Relaxed structures from a DFT study of Ta on C's site in SiC (P63mc)

They can include metastable forms and reference structures, such as a clean host or a free molecule. Learned potentials proposed many of the starting structures, and made any amorphous part.

A periodic cell (C91Si92Ta, charge +3), relaxed in r2SCAN:
184
Lattice="1.5389 7.9964 10.0772 10.7724 7.9964 0 -9.2335 10.6619 0" pbc="T T T"
Si -3.086 5.353 0.001
Si -4.619 7.992 -0.001
Si -1.541 7.994 0.005
Si 1.537 7.999 -0.001
Si -3.072 10.652 0.007
Si -0.001 10.652 0.009
Si 3.073 10.656 0
Si -4.612 13.324 0.001
Si -1.544 13.306 0.004
Si 1.541 13.31 0.001
Si 4.62 13.316 0.001
Ta 9.65 8.647 1.412
C 1.63 2.758 1.881
C 0.013 5.339 1.888
C 3.107 5.364 1.881
C -4.64 7.994 1.885
C -1.548 7.992 1.891
C 1.544 7.996 1.886
C 4.636 8.006 1.882
C 7.69 7.992 1.889
C -3.103 10.644 1.892
C -0.011 10.648 1.894
C -6.204 10.684 1.872
C 3.072 10.655 1.886
C 6.13 10.683 1.881
C 9.232 10.674 1.888
C -4.599 13.326 1.886
C -1.553 13.28 1.889
C 1.537 13.299 1.887
C 4.602 13.339 1.886
C 7.691 13.322 1.888
C -0.035 15.862 1.883
C -3.069 15.978 1.884
C 3.026 16.015 1.872
Si -1.528 4.493 2.538
Si 1.583 4.514 2.526
Si -3.09 7.116 2.522
Si -0.001 7.123 2.518
Si 3.088 7.125 2.516
Si 6.129 7.07 2.537
Si -4.65 9.766 2.519
Si -1.554 9.765 2.523
Si 1.531 9.769 2.518
Si 4.598 9.776 2.523
Si -3.083 12.411 2.522
Si -0.004 12.415 2.525
Si 3.076 12.429 2.518
Si -6.117 12.454 2.527
Si 6.137 12.466 2.528
Si -1.576 15.023 2.531
Si -4.613 15.101 2.518
Si 1.54 15.052 2.528
Si 4.592 15.122 2.519
Si 2.98 17.822 2.473
Si 7.593 9.835 2.604
Si -0.084 17.443 2.758
Si 1.776 20.669 2.757
C 1.548 4.454 4.416
C -0.003 7.107 4.412
C 3.085 7.11 4.407
C -4.641 9.775 4.408
C -1.548 9.769 4.417
C 1.537 9.771 4.413
C 4.619 9.773 4.411
C 7.691 9.774 4.449
C -6.158 12.448 4.419
C -3.082 12.429 4.413
C -0.002 12.43 4.419
C 3.075 12.44 4.407
C 6.148 12.442 4.416
C 9.224 12.443 4.414
C -4.609 15.098 4.406
C -1.544 15.085 4.422
C 1.526 15.096 4.419
C 4.596 15.113 4.407
C 7.683 15.107 4.414
C -3.076 17.762 4.413
C 3.034 17.792 4.384
C -0.033 17.725 4.544
C 1.557 20.485 4.544
Si -0.001 5.332 5.027
Si -1.546 7.995 5.028
Si 1.542 7.994 5.015
Si 4.62 7.995 5.026
Si -3.093 10.656 5.029
Si -0.005 10.655 5.029
Si 3.076 10.669 5.02
Si -4.608 13.324 5.041
Si -1.545 13.307 5.042
Si 1.537 13.316 5.038
Si 4.604 13.336 5.035
Si 7.679 13.336 5.039
Si -6.135 15.995 5.026
Si -3.077 15.978 5.046
Si 3.059 16 5.029
Si 6.138 15.996 5.03
Si 4.598 18.664 5.029
Si 6.135 10.675 5.061
Si 9.218 10.692 5.088
Si -0.012 15.93 5.113
Si -1.571 18.65 5.088
Si 1.534 18.658 5.079
Si 3.123 21.36 5.109
C 1.559 7.981 6.919
C -3.085 10.656 6.919
C 0.002 10.657 6.933
C 3.085 10.674 6.903
C 6.152 10.662 6.937
C -4.611 13.321 6.926
C -1.537 13.321 6.928
C 1.54 13.329 6.926
C 4.615 13.333 6.922
C 7.689 13.323 6.924
C 10.763 13.309 6.907
C -6.133 15.977 6.904
C -3.072 15.985 6.928
C 3.07 16.001 6.919
C 6.148 15.992 6.917
C 9.233 15.985 6.931
C -4.595 18.648 6.903
C 1.534 18.658 6.948
C 4.605 18.657 6.919
C -0.003 15.972 6.97
C -1.544 18.655 6.952
C -0.011 21.323 6.953
C 3.093 21.33 6.967
Si 0.011 8.874 7.497
Si 3.123 8.901 7.479
Si -1.553 11.55 7.532
Si 1.551 11.558 7.531
Si 6.152 14.219 7.55
Si 9.229 14.198 7.531
Si -7.685 16.829 7.48
Si -4.608 16.875 7.547
Si 7.679 16.882 7.529
Si 4.62 11.562 7.553
Si 7.687 11.551 7.57
Si -3.076 14.208 7.559
Si 0 14.199 7.576
Si 3.079 14.223 7.551
Si -1.543 16.872 7.577
Si 1.538 16.876 7.575
Si 4.61 16.882 7.551
Si -3.075 19.547 7.566
Si -0.004 19.541 7.578
Si 3.079 19.542 7.573
Si 6.148 19.542 7.55
Si 1.537 22.202 7.568
Si 4.637 22.206 7.569
C 3.176 8.92 9.361
C -1.565 11.568 9.436
C 1.56 11.567 9.436
C 4.625 11.56 9.449
C 3.086 14.222 9.448
C 6.164 14.217 9.446
C 9.231 14.187 9.436
C -4.619 16.879 9.447
C 4.612 16.88 9.448
C 7.668 16.89 9.433
C 10.765 16.885 9.43
C 6.151 19.539 9.448
C 3.096 24.769 9.362
C -3.082 14.214 9.453
C 0.002 14.207 9.466
C -1.543 16.874 9.463
C 1.536 16.876 9.462
C -3.059 19.547 9.455
C 0.002 19.534 9.463
C 3.075 19.537 9.459
C -1.539 22.204 9.458
C 1.535 22.196 9.457
C 4.627 22.189 9.457
Si -7.445 18.511 9.765
Si -0.006 10.781 9.981
Si 9.13 15.937 9.981
Si 3.1 10.681 10.06
Si 4.624 13.338 10.07
Si 7.681 13.305 10.073
Si 1.553 13.351 10.076
Si 6.134 15.987 10.071
Si -4.573 18.655 10.065
Si 7.678 18.664 10.067
Si 4.639 23.946 10.066
Si 1.533 23.956 10.065

A periodic cell (C47Si48Ta, charge -1), relaxed in r2SCAN:
96
Lattice="0 0 10.0772 9.2335 5.3309 0 0 10.6619 0" pbc="T T T"
Si 4.605 2.666 0.014
Si 3.06 5.319 0.017
Si 1.529 7.996 0.014
Si 4.611 7.981 0.016
Si 7.686 7.982 0.017
Si 6.146 10.662 0.019
Si 9.214 10.66 0.018
Si 7.681 13.313 0
Ta 0.846 11.048 1.432
C 1.553 2.679 1.906
C 3.098 5.299 1.894
C 6.189 5.349 1.868
C 1.585 7.903 1.908
C 4.615 7.989 1.898
C 7.622 8.09 1.907
C 3.13 10.644 1.919
C 6.149 10.7 1.896
C 9.232 10.661 1.901
C 4.619 13.326 1.891
C 7.732 13.347 1.874
Si 7.917 4.57 2.394
Si 1.546 4.428 2.523
Si 4.653 4.435 2.505
Si 0.004 7.102 2.523
Si 3.112 7.051 2.525
Si 6.149 7.112 2.514
Si 4.633 9.779 2.529
Si 7.667 9.828 2.526
Si 6.172 12.477 2.509
Si 3.075 12.431 2.575
Si 9.118 7.324 2.714
Si 1.743 9.532 2.825
C 4.625 4.432 4.396
C 1.548 4.458 4.42
C 7.728 4.462 4.366
C 0.015 7.114 4.423
C 3.104 7.086 4.424
C 6.164 7.112 4.413
C 4.648 9.773 4.428
C 7.694 9.806 4.419
C 6.158 12.454 4.404
C 9.211 7.194 4.547
C 3.069 12.427 4.452
C 1.624 9.697 4.624
Si 0.006 5.34 5.044
Si 3.096 5.317 5.04
Si 6.176 5.316 4.986
Si 4.632 7.993 5.045
Si 0.025 10.672 4.984
Si 6.164 10.684 5.044
Si 4.622 13.329 5.039
Si 7.7 13.357 4.998
Si 1.54 2.695 5.078
Si 1.575 7.93 5.113
Si 7.667 8.05 5.077
Si 3.126 10.649 5.104
C 1.536 2.674 6.95
C 4.611 2.664 6.929
C 3.071 5.315 6.933
C 6.121 5.314 6.866
C 9.211 5.328 6.9
C 4.61 7.994 6.935
C 7.657 8.039 6.928
C 6.145 10.671 6.935
C 9.227 10.658 6.935
C 7.676 13.319 6.889
C 1.549 7.945 6.962
C 3.091 10.659 6.968
Si 7.62 6.249 7.445
Si 1.533 0.887 7.535
Si 6.152 3.555 7.541
Si 9.226 14.171 7.484
Si 3.078 3.546 7.577
Si 1.534 6.19 7.591
Si 4.605 6.21 7.552
Si 3.074 8.871 7.572
Si 6.133 8.899 7.585
Si 9.216 8.885 7.565
Si 4.618 11.56 7.579
Si 7.686 11.551 7.557
C 7.518 6.284 9.277
C 9.21 14.13 9.347
C 6.145 3.554 9.444
C 4.579 6.211 9.447
C 1.537 11.547 9.38
C 3.066 3.545 9.464
C 1.525 6.205 9.479
C 3.075 8.862 9.463
C 6.137 8.895 9.474
C 9.206 8.89 9.457
C 7.678 11.542 9.451
C 4.616 11.557 9.465
Si 8.983 5.284 9.611
Si 1.498 2.676 10.074
Si 6.113 5.337 10.067
Si 3.104 10.629 10.058

A periodic cell (C47Si48Ta, charge +2, atomic moments summing to 0.6 μB), relaxed in r2SCAN:
96
Lattice="0 0 10.0772 9.2335 5.3309 0 0 10.6619 0" pbc="T T T"
Si 0 5.324 0.003
Si 3.07 5.321 0.003
Si 4.6 7.985 0.002
Si 6.143 10.641 0.005
Si 4.604 13.3 0.003
Ta 8.32 5.843 1.506
C 1.618 2.757 1.877
C 6.14 5.312 1.9
C 3.09 5.365 1.884
C 1.485 8.004 1.87
C 4.585 7.992 1.886
C 7.68 7.989 1.899
C 6.112 10.599 1.886
C 9.228 10.644 1.89
C 3.03 10.672 1.872
C 7.634 13.18 1.879
C 4.611 13.313 1.889
Si 1.384 9.842 2.449
Si 4.587 4.421 2.536
Si 1.568 4.506 2.523
Si 3.041 7.132 2.518
Si 4.56 9.758 2.518
Si 7.678 9.778 2.536
Si 6.096 12.348 2.524
Si 3.079 12.435 2.523
Si 9.217 12.405 2.522
Si 6.083 7.127 2.581
Si 0.166 2.126 2.769
Si 7.459 14.757 2.764
C 3.056 1.774 4.415
C 4.591 4.435 4.423
C 1.528 4.451 4.414
C 3.057 7.11 4.403
C 6.139 7.096 4.447
C 1.49 9.781 4.382
C 4.586 9.757 4.404
C 7.669 9.767 4.423
C 6.124 12.41 4.415
C 9.206 12.427 4.414
C 7.632 15.052 4.549
C 9.229 7.156 4.552
Si 3.061 5.34 5.043
Si 1.517 7.997 5.008
Si 4.583 7.994 5.048
Si 3.049 10.648 5.008
Si 6.12 10.64 5.044
Si 9.217 10.655 5.044
Si 4.597 13.313 5.045
Si 9.217 15.981 5.039
Si 1.569 2.701 5.094
Si 6.104 5.319 5.09
Si 7.659 8.015 5.09
Si 7.66 13.253 5.092
C 1.55 2.684 6.944
C 3.073 5.324 6.928
C 1.538 7.974 6.892
C 4.601 7.984 6.931
C 3.079 10.642 6.893
C 6.141 10.637 6.928
C 9.223 10.646 6.928
C 4.606 13.312 6.928
C 7.666 13.277 6.943
C 9.232 15.973 6.937
C 6.136 5.318 6.962
C 7.678 7.988 6.962
Si 1.533 6.203 7.549
Si 7.682 6.206 7.535
Si 3.062 8.873 7.544
Si 4.611 11.533 7.549
Si 1.581 11.564 7.486
Si 9.225 14.143 7.484
Si -0.001 3.55 7.559
Si 3.089 3.557 7.57
Si 4.597 6.217 7.562
Si 6.13 8.873 7.563
Si 7.679 11.508 7.57
Si 6.141 14.188 7.558
C 1.541 6.193 9.445
C 7.692 6.201 9.441
C 0 8.761 9.361
C 3.067 8.871 9.446
C 4.625 11.532 9.446
C 1.631 11.582 9.362
C 0.006 3.547 9.453
C 3.087 3.551 9.46
C 4.603 6.215 9.456
C 6.135 8.869 9.455
C 7.685 11.514 9.461
C 6.147 14.184 9.452
Si 0.18 10.538 9.634
Si 6.095 5.28 10.031
Si 7.689 8.044 10.03
Si 1.548 2.673 10.064
Si 1.543 7.954 10.069
Si 3.1 10.648 10.07
Si 7.674 13.284 10.065

A periodic cell (C47Si48Ta, charge +3), relaxed in r2SCAN:
96
Lattice="0 0 10.0772 9.2335 5.3309 0 0 10.6619 0" pbc="T T T"
Si 1.527 2.7 0.038
Si 4.602 2.67 0.027
Si 3.073 5.325 0.025
Si 6.122 5.317 0.024
Si 4.633 7.992 0.016
Si 7.697 8.014 0.028
Si 3.092 10.639 0.003
Si 6.15 10.66 0.022
Si 9.219 10.662 0.027
Ta 0.374 10.188 1.154
C 1.563 2.719 1.912
C 4.609 2.68 1.908
C 3.053 5.36 1.902
C 6.095 5.355 1.906
C 4.613 8.02 1.9
C 7.691 8 1.902
C 1.514 8.052 1.891
C 3.017 10.682 1.911
C 6.147 10.68 1.903
C 9.222 10.681 1.908
C 7.712 13.358 1.887
Si 0.035 1.761 2.507
Si 1.528 4.472 2.542
Si 4.577 4.457 2.542
Si 3.098 7.114 2.53
Si 6.149 7.125 2.534
Si 4.636 9.775 2.539
Si 7.691 9.779 2.538
Si 6.138 12.457 2.536
Si 3.067 1.819 2.553
Si 7.588 4.478 2.599
Si 9.216 12.439 2.551
Si 1.796 9.653 2.905
C 0.005 1.77 4.444
C 3.076 1.776 4.444
C 1.532 4.449 4.431
C 4.603 4.442 4.428
C 0.003 7.118 4.439
C 3.078 7.107 4.422
C 6.149 7.115 4.424
C 4.618 9.782 4.43
C 7.694 9.781 4.424
C 6.153 12.446 4.421
C 7.68 4.451 4.481
C 1.58 9.751 4.663
Si 1.539 2.679 5.042
Si 6.119 5.344 5.044
Si 7.689 8.009 5.024
Si 6.164 10.671 5.05
Si 7.681 13.317 5.045
Si 4.618 2.673 5.056
Si 3.071 5.325 5.053
Si 9.22 5.346 5.059
Si 1.555 7.933 5.11
Si 4.618 8 5.052
Si 3.14 10.691 5.121
Si 9.23 10.658 5.055
C 1.542 2.69 6.937
C 4.616 2.668 6.946
C 3.07 5.328 6.941
C 6.106 5.327 6.924
C 4.612 7.999 6.939
C 7.68 8.031 6.917
C 6.149 10.668 6.94
C 9.227 10.657 6.944
C 7.669 13.306 6.927
C 1.562 7.952 6.966
C 3.117 10.667 6.982
C 9.217 5.336 7.054
Si 1.652 0.961 7.518
Si 7.532 6.308 7.489
Si 9.23 14.068 7.491
Si 3.091 3.568 7.579
Si 6.14 3.554 7.572
Si 1.538 6.177 7.589
Si 4.582 6.227 7.579
Si 3.094 8.876 7.579
Si 6.138 8.906 7.574
Si 9.227 8.892 7.578
Si 7.686 11.528 7.574
Si 4.646 11.569 7.599
Si 9.162 5.361 8.967
C 7.643 6.234 9.438
C -0.001 8.844 9.389
C 1.521 0.887 9.474
C 3.072 3.552 9.469
C 6.146 3.556 9.464
C 1.533 6.199 9.477
C 4.606 6.22 9.47
C 3.091 8.877 9.463
C 6.159 8.887 9.467
C 9.227 8.886 9.47
C 7.686 11.548 9.466
C 4.61 11.555 9.489
Si 1.588 7.956 10.048
Si 7.653 13.31 10.072

A periodic cell (C47Si48Ta, charge +3), relaxed in r2SCAN:
96
Lattice="0 0 10.0772 9.2335 5.3309 0 0 10.6619 0" pbc="T T T"
Si 4.61 2.675 0.012
Si 3.075 5.336 0.014
Si 6.139 5.324 0.026
Si 1.558 7.984 0.014
Si 4.613 7.99 0.012
Si 7.682 8.04 0.014
Si 6.146 10.678 0.013
Si 9.215 10.682 0.012
Si 7.668 13.335 0.026
Ta 0.607 0.363 1.285
C 1.475 2.595 1.87
C 4.59 2.664 1.891
C 3.06 5.284 1.891
C 6.144 5.345 1.898
C 1.548 7.89 1.901
C 4.574 7.989 1.893
C 7.595 8.079 1.901
C 9.195 10.65 1.893
C 2.973 10.664 1.87
C 6.094 10.69 1.891
C 7.687 13.329 1.898
Si 3.067 1.787 2.547
Si 1.499 4.438 2.52
Si 4.611 4.431 2.527
Si 7.766 4.496 2.484
Si 3.082 7.038 2.532
Si 6.107 7.114 2.531
Si 4.582 9.762 2.521
Si 7.625 9.832 2.532
Si 9.201 12.414 2.532
Si 6.13 12.46 2.527
Si 9.059 7.369 2.747
Si 1.666 9.511 2.749
C 3.056 1.778 4.427
C 1.524 4.446 4.408
C 4.607 4.442 4.415
C 7.699 4.459 4.429
C 3.07 7.096 4.422
C 6.139 7.119 4.424
C 4.601 9.78 4.408
C 7.67 9.793 4.422
C 9.223 12.439 4.424
C 6.138 12.451 4.415
C 9.204 7.153 4.558
C 1.551 9.746 4.561
Si 4.613 2.677 5.044
Si 3.074 5.324 5.041
Si 6.139 5.336 5.02
Si 9.212 5.331 5.045
Si 4.599 7.999 5.043
Si 6.138 10.682 5.041
Si 9.216 10.666 5.043
Si 7.679 13.33 5.02
Si 1.546 2.704 5.063
Si 1.538 7.939 5.084
Si 7.633 8.044 5.083
Si 3.103 10.668 5.064
C 1.542 2.708 6.932
C 4.612 2.676 6.932
C 3.067 5.332 6.93
C 6.12 5.334 6.917
C 1.55 7.961 6.948
C 4.603 8.005 6.931
C 7.658 8.044 6.947
C 3.105 10.664 6.932
C 6.14 10.672 6.929
C 9.222 10.666 6.931
C 7.668 13.315 6.917
C 9.219 5.336 7.053
Si 1.649 0.965 7.476
Si 7.553 6.308 7.5
Si 9.227 14.07 7.5
Si 3.094 3.578 7.564
Si 6.144 3.56 7.567
Si 1.535 6.188 7.581
Si 4.587 6.23 7.565
Si 3.079 8.878 7.563
Si 6.116 8.917 7.58
Si 9.217 8.909 7.564
Si 7.677 11.539 7.565
Si 4.634 11.573 7.564
Si 9.191 5.321 8.991
C 1.572 0.922 9.363
C 3.081 3.566 9.456
C 6.151 3.564 9.461
C 1.532 6.218 9.469
C 4.615 6.223 9.458
C 7.681 6.247 9.456
C 0.005 8.88 9.456
C 3.074 8.881 9.454
C 6.139 8.899 9.468
C 9.218 8.903 9.454
C 4.616 11.567 9.456
C 7.685 11.566 9.458
Si 1.528 2.727 10.026
Si 3.113 10.641 10.025

A periodic cell (C47Si48Ta, charge +1), relaxed in r2SCAN:
96
Lattice="0 0 10.0772 9.2335 5.3309 0 0 10.6619 0" pbc="T T T"
Si 0.015 5.334 0.005
Si 3.09 5.336 0.004
Si 4.617 7.996 0.006
Si 6.16 10.649 0.006
Si 4.623 13.315 0.004
Ta 8.477 5.775 1.563
C 1.633 2.773 1.877
C 0.008 5.328 1.891
C 6.148 5.325 1.898
C 3.103 5.38 1.885
C 1.511 8.008 1.875
C 4.607 7.999 1.889
C 7.69 8.006 1.895
C 6.127 10.61 1.886
C 3.058 10.68 1.877
C 7.645 13.189 1.877
C 4.622 13.326 1.891
Si 3.088 1.784 2.521
Si 4.607 4.442 2.528
Si 1.584 4.519 2.516
Si 3.061 7.143 2.514
Si 4.58 9.766 2.514
Si 7.689 9.78 2.527
Si 1.402 9.853 2.455
Si 6.111 12.358 2.518
Si 9.231 12.425 2.519
Si 6.124 7.124 2.565
Si 0.141 2.177 2.758
Si 7.425 14.784 2.75
C 3.07 1.785 4.416
C 4.604 4.447 4.421
C 1.543 4.464 4.411
C 3.076 7.118 4.403
C 6.159 7.106 4.444
C 1.518 9.787 4.392
C 4.606 9.768 4.404
C 7.684 9.781 4.42
C 6.138 12.422 4.412
C 9.223 12.442 4.414
C 7.643 15.065 4.546
C 0.008 1.84 4.551
Si 4.612 2.664 5.042
Si 3.077 5.35 5.043
Si 1.539 8.01 5.009
Si 4.606 8.003 5.044
Si 0.001 10.661 5.031
Si 3.067 10.656 5.01
Si 6.139 10.653 5.043
Si 9.232 10.668 5.041
Si 1.578 2.712 5.087
Si 6.121 5.332 5.091
Si 7.676 8.027 5.092
Si 7.674 13.272 5.086
C 1.565 2.698 6.94
C 0.006 5.327 6.927
C 3.09 5.336 6.929
C 1.557 7.984 6.892
C 4.618 7.996 6.93
C 6.158 10.649 6.929
C 0.014 10.654 6.934
C 3.099 10.653 6.892
C 4.623 13.325 6.928
C 7.681 13.289 6.939
C 6.151 5.331 6.961
C 7.693 8.002 6.962
Si 7.696 6.221 7.547
Si 0.007 8.823 7.484
Si 3.08 8.885 7.546
Si 1.599 11.577 7.485
Si 0.013 3.56 7.563
Si 3.104 3.568 7.572
Si 1.55 6.215 7.551
Si 4.616 6.228 7.57
Si 6.148 8.883 7.57
Si 4.628 11.545 7.552
Si 7.697 11.522 7.572
Si 6.159 14.203 7.562
C 1.557 6.206 9.446
C 7.702 6.218 9.44
C 0.014 8.775 9.355
C 3.082 8.885 9.448
C 4.641 11.545 9.447
C 1.646 11.596 9.355
C 0.018 3.557 9.455
C 3.103 3.563 9.46
C 4.624 6.226 9.46
C 6.154 8.878 9.459
C 7.701 11.526 9.46
C 6.165 14.201 9.454
Si 0.157 10.573 9.619
Si 1.56 2.682 10.066
Si 6.136 5.305 10.053
Si 1.554 7.973 10.073
Si 7.706 8.029 10.052
Si 3.109 10.662 10.075
Si 7.691 13.301 10.067

A periodic cell (C47Si48Ta, charge +3), relaxed in HSE06:
96
Lattice="0 0 10.0772 9.2335 5.3309 0 0 10.6619 0" pbc="T T T"
Si 0.007 5.334 0.006
Si 3.064 5.319 0.008
Si 6.146 10.659 0.009
Si 4.605 13.3 0.006
Ta 8.097 5.985 1.418
C 1.623 2.749 1.888
C 0.005 5.309 1.894
C 6.157 5.322 1.903
C 3.1 5.368 1.891
C 1.479 8.018 1.874
C 4.57 8.009 1.884
C 7.686 7.985 1.901
C 6.119 10.602 1.894
C 3.019 10.679 1.877
C 7.649 13.192 1.89
C 4.627 13.317 1.893
Si 1.574 4.496 2.538
Si 3.037 7.136 2.528
Si 1.417 9.83 2.466
Si 4.561 9.772 2.528
Si 3.097 12.445 2.534
Si 6.112 12.358 2.538
Si 9.224 12.397 2.533
Si 4.59 4.415 2.552
Si 6.035 7.162 2.613
Si 7.692 9.793 2.553
Si 0.232 1.999 2.771
Si 7.6 14.774 2.765
C 3.066 1.779 4.421
C 1.535 4.45 4.423
C 4.602 4.439 4.431
C 3.062 7.113 4.409
C 1.489 9.788 4.375
C 4.591 9.763 4.409
C 7.678 9.766 4.432
C 6.134 12.416 4.423
C 9.214 12.427 4.42
C 6.14 7.103 4.46
C 0.013 1.821 4.557
C 7.649 15.052 4.554
Si 3.065 5.342 5.048
Si 1.521 7.997 5.014
Si 6.127 10.646 5.049
Si 3.056 10.657 5.015
Si 1.579 2.704 5.105
Si 6.116 5.32 5.093
Si 4.582 8.003 5.059
Si 7.673 8.016 5.093
Si 9.227 10.656 5.052
Si 4.607 13.315 5.052
Si 7.669 13.254 5.102
Si 9.223 15.985 5.063
C 3.078 5.326 6.931
C 1.544 7.98 6.896
C 4.603 7.991 6.936
C 0.01 10.642 6.95
C 3.082 10.646 6.896
C 6.148 10.645 6.931
C 9.229 10.651 6.934
C 4.612 13.316 6.934
C 1.558 2.683 6.957
C 6.145 5.322 6.971
C 7.686 7.99 6.972
C 7.677 13.283 6.955
Si 1.539 6.208 7.549
Si 7.7 6.203 7.531
Si 0.002 8.821 7.498
Si 3.064 8.88 7.546
Si 1.583 11.561 7.499
Si 0.01 3.557 7.557
Si 3.095 3.559 7.576
Si 4.596 6.223 7.554
Si 6.131 8.882 7.555
Si 4.615 11.537 7.55
Si 7.687 11.514 7.576
Si 6.147 14.186 7.556
C 1.545 6.195 9.449
C 0.014 8.769 9.373
C 3.067 8.878 9.449
C 6.122 8.89 9.45
C 4.63 11.539 9.45
C 1.635 11.576 9.375
C 0.015 3.558 9.454
C 3.09 3.552 9.468
C 4.586 6.227 9.45
C 7.691 6.209 9.458
C 7.691 11.522 9.469
C 6.148 14.182 9.454
Si 0.248 10.504 9.782
Si 6.045 5.271 9.993
Si 7.679 8.104 9.992
Si 1.554 2.671 10.071
Si 1.552 7.949 10.067
Si 4.594 7.996 10.075
Si 3.114 10.653 10.069
Si 7.685 13.291 10.072

A periodic cell (C47Si48Ta, charge +2, net moment 1 μB), relaxed in HSE06:
96
Lattice="0 0 10.0772 9.2335 5.3309 0 0 10.6619 0" pbc="T T T"
Si 1.52 2.717 0.042
Si 4.597 2.674 0.025
Si 3.064 5.362 0.027
Si 1.537 8.023 0.04
Si 4.602 8.019 0.025
Si 3.067 10.672 0.041
Si 6.135 10.679 0.027
Si 9.229 10.696 0.025
Si 7.652 13.339 0.042
Ta 8.673 5.676 1.201
C 1.605 2.754 1.931
C 0.02 5.331 1.907
C 6.238 5.342 1.878
C 3.121 5.374 1.906
C 7.738 7.936 1.876
C 1.528 8.007 1.914
C 4.625 8.005 1.906
C 6.153 10.619 1.905
C 3.077 10.685 1.915
C 7.661 13.244 1.93
C 4.638 13.331 1.907
Si 3.099 1.798 2.544
Si 4.646 4.446 2.52
Si 1.586 4.506 2.545
Si 0.003 7.098 2.543
Si 3.08 7.14 2.536
Si 6.16 7.117 2.546
Si 1.44 9.844 2.48
Si 4.602 9.774 2.536
Si 7.717 9.763 2.519
Si 6.135 12.384 2.546
Si 0.134 1.962 2.748
Si 7.613 14.917 2.742
C 3.071 1.8 4.438
C 1.54 4.477 4.436
C 4.608 4.458 4.412
C 3.073 7.133 4.428
C 6.158 7.12 4.435
C 1.509 9.805 4.431
C 4.604 9.785 4.427
C 7.688 9.792 4.412
C 6.138 12.44 4.436
C 9.221 12.453 4.438
C 0.009 1.836 4.577
C 7.66 4.425 4.573
Si 3.076 5.361 5.05
Si 1.532 8.017 5.027
Si 3.07 10.678 5.027
Si 6.141 10.668 5.049
Si 1.573 2.725 5.091
Si 4.611 2.682 5.053
Si 6.111 5.346 5.065
Si 9.229 5.347 5.059
Si 4.606 8.017 5.051
Si 7.67 8.048 5.066
Si 9.228 10.679 5.052
Si 7.672 13.289 5.089
C 4.607 2.687 6.944
C 6.102 5.343 6.935
C 3.071 5.354 6.941
C 1.544 7.999 6.926
C 4.6 8.02 6.942
C 7.669 8.057 6.935
C 3.092 10.677 6.926
C 6.144 10.677 6.941
C 9.222 10.68 6.944
C 1.554 2.729 6.959
C 7.659 13.304 6.959
C 9.228 5.348 7.067
Si 1.661 0.992 7.52
Si 7.557 6.313 7.478
Si 9.217 14.081 7.52
Si 3.095 3.599 7.598
Si 6.134 3.562 7.578
Si 1.534 6.223 7.576
Si 4.581 6.253 7.58
Si 3.069 8.904 7.58
Si 6.121 8.921 7.58
Si 9.228 8.921 7.578
Si 7.677 11.535 7.597
Si 4.625 11.574 7.577
Si 0.001 0.014 8.999
C 7.62 6.278 9.347
C 1.53 0.933 9.467
C 3.068 3.581 9.487
C 6.135 3.564 9.465
C 4.595 6.247 9.469
C 1.528 6.253 9.469
C 3.06 8.91 9.473
C 6.133 8.913 9.468
C 9.228 8.92 9.466
C 4.597 11.567 9.47
C 7.68 11.568 9.487
C 9.203 14.226 9.468
Si 6.106 5.328 10.049
Si 7.683 8.062 10.049

A periodic cell (C47Si48Ta, charge +1), relaxed in HSE06:
96
Lattice="0 0 10.0772 9.2335 5.3309 0 0 10.6619 0" pbc="T T T"
Si 4.618 2.666 0.004
Si 3.076 5.321 0.005
Si 4.612 7.983 0.005
Si 6.146 10.665 0.006
Si 9.22 10.664 0.005
Ta 0.785 0.455 1.572
C 1.536 2.67 1.896
C 4.62 2.668 1.887
C 3.1 5.285 1.888
C 6.184 5.345 1.877
C 1.582 7.865 1.874
C 4.606 7.993 1.892
C 7.601 8.1 1.874
C 3.08 10.657 1.896
C 6.125 10.704 1.888
C 9.227 10.654 1.892
C 7.72 13.343 1.878
Si 1.544 4.447 2.526
Si 4.651 4.434 2.514
Si 3.118 7.028 2.515
Si 6.139 7.111 2.518
Si 4.623 9.776 2.526
Si 7.645 9.847 2.515
Si 9.228 12.423 2.519
Si 6.165 12.472 2.514
Si 7.834 15.183 2.452
Si 3.104 1.792 2.566
Si 9.09 7.501 2.756
Si 1.807 9.452 2.759
C 3.072 1.773 4.445
C 1.547 4.447 4.419
C 4.623 4.438 4.404
C 7.714 4.453 4.389
C 0.009 7.109 4.414
C 3.091 7.094 4.409
C 6.161 7.114 4.413
C 4.625 9.778 4.419
C 7.69 9.791 4.409
C 6.155 12.446 4.404
C 9.226 7.166 4.55
C 1.586 9.737 4.552
Si 4.628 2.671 5.042
Si 0.002 5.334 5.039
Si 3.093 5.323 5.04
Si 6.166 5.324 5.007
Si 9.229 5.328 5.036
Si 4.621 7.995 5.039
Si 6.157 10.678 5.04
Si 7.694 13.339 5.007
Si 1.557 2.694 5.092
Si 1.557 7.941 5.087
Si 7.656 8.039 5.086
Si 3.113 10.662 5.093
C 4.616 2.664 6.928
C 3.076 5.318 6.927
C 6.134 5.321 6.891
C 9.219 5.322 6.94
C 1.554 7.957 6.94
C 4.611 7.993 6.926
C 7.668 8.028 6.939
C 6.145 10.666 6.927
C 9.228 10.657 6.926
C 7.676 13.312 6.891
C 1.543 2.669 6.963
C 3.083 10.662 6.964
Si 6.156 3.553 7.546
Si 7.636 6.245 7.484
Si 9.227 14.151 7.484
Si 1.54 0.888 7.554
Si 3.089 3.552 7.57
Si 1.539 6.19 7.572
Si 4.609 6.214 7.552
Si 3.078 8.873 7.562
Si 6.131 8.898 7.572
Si 9.224 8.89 7.562
Si 7.687 11.545 7.552
Si 4.622 11.559 7.57
C 1.535 0.886 9.447
C 6.156 3.554 9.446
C 4.599 6.213 9.448
C 7.596 6.264 9.356
C 7.681 11.537 9.448
C 9.222 14.108 9.355
C 3.083 3.549 9.46
C 1.536 6.196 9.46
C 3.074 8.871 9.454
C 6.134 8.894 9.46
C 9.22 8.888 9.454
C 4.616 11.557 9.459
Si 9.082 5.243 9.628
Si 1.529 2.699 10.05
Si 6.129 5.33 10.074
Si 1.544 7.973 10.063
Si 7.676 8.013 10.063
Si 3.102 10.637 10.051
Si 7.68 13.304 10.074
